Relaxed crystal structures

Tl2HgGeSe4 (I-42m), relaxed in r2SCAN:
{"group": "I-42m", "cell": {"a": 8.087, "c": 6.859}, "sites": [["Tl", "4c", 0, 0.5, 0], ["Hg", "2a", 0, 0, 0], ["Ge", "2b", 0, 0, 0.5], ["Se", "8i", 0.1643, 0.1643, 0.2862]]}

Pt6TlGe (I-42m), relaxed in r2SCAN:
{"group": "I-42m", "cell": {"a": 5.646, "c": 8.093}, "sites": [["Ge", "2a", 0, 0, 0], ["Tl", "2b", 0, 0, 0.5], ["Pt", "4c", 0, 0.5, 0], ["Pt", "8i", 0.212, 0.212, 0.2324]]}

TlMn2F6 (Fm-3m), relaxed in r2SCAN:
{"group": "Fm-3m", "cell": {"a": 8.092}, "sites": [["Tl", "4a", 0, 0, 0], ["Mn", "8c", 0.25, 0.25, 0.25], ["F", "24d", 0, 0.25, 0.25]]}

TlYb2F6 (I-42m), relaxed in r2SCAN:
{"group": "I-42m", "cell": {"a": 6.225, "c": 8.83}, "sites": [["Tl", "2a", 0, 0, 0], ["Yb", "4d", 0, 0.5, 0.25], ["F", "4c", 0, 0.5, 0], ["F", "8i", 0.2162, 0.2162, 0.2382]]}

ArTl2F6 (Fm-3m), relaxed in r2SCAN:
{"group": "Fm-3m", "cell": {"a": 8.669}, "sites": [["Ar", "4a", 0, 0, 0], ["Tl", "8c", 0.25, 0.25, 0.25], ["F", "24d", 0, 0.25, 0.25]]}

TlF3 (I4/mcm), relaxed in r2SCAN:
{"group": "I4/mcm", "cell": {"a": 5.886, "c": 8.631}, "sites": [["Tl", "4c", 0, 0, 0], ["F", "4a", 0, 0, 0.25], ["F", "8h", 0.1802, 0.6802, 0]]}

Li2TlGaO4 (I-42m), relaxed in r2SCAN:
{"group": "I-42m", "cell": {"a": 4.724, "c": 8.522}, "sites": [["Ga", "2a", 0, 0, 0], ["Tl", "2b", 0, 0, 0.5], ["Li", "4d", 0, 0.5, 0.25], ["O", "8i", 0.2222, 0.2222, 0.1302]]}

Li2TlAlO4 (I-42m), relaxed in r2SCAN:
{"group": "I-42m", "cell": {"a": 4.655, "c": 8.484}, "sites": [["Al", "2a", 0, 0, 0], ["Tl", "2b", 0, 0, 0.5], ["Li", "4d", 0, 0.5, 0.25], ["O", "8i", 0.2148, 0.2148, 0.1257]]}

Li2TlBO4 (I-42m), relaxed in r2SCAN:
{"group": "I-42m", "cell": {"a": 4.429, "c": 7.968}, "sites": [["B", "2a", 0, 0, 0], ["Tl", "2b", 0, 0, 0.5], ["Li", "4d", 0, 0.5, 0.25], ["O", "8i", 0.1863, 0.1863, 0.1165]]}

LiTlZn2O4 (I-42m), relaxed in r2SCAN:
{"group": "I-42m", "cell": {"a": 4.603, "c": 9.552}, "sites": [["Li", "2a", 0, 0, 0], ["Tl", "2b", 0, 0, 0.5], ["Zn", "4d", 0, 0.5, 0.25], ["O", "8i", 0.2322, 0.2322, 0.1332]]}

Li2TlFeO4 (I-42m), relaxed in r2SCAN:
{"group": "I-42m", "cell": {"a": 4.793, "c": 8.392}, "sites": [["Fe", "2a", 0, 0, 0], ["Tl", "2b", 0, 0, 0.5], ["Li", "4d", 0, 0.5, 0.25], ["O", "8i", 0.2248, 0.2248, 0.1309]]}
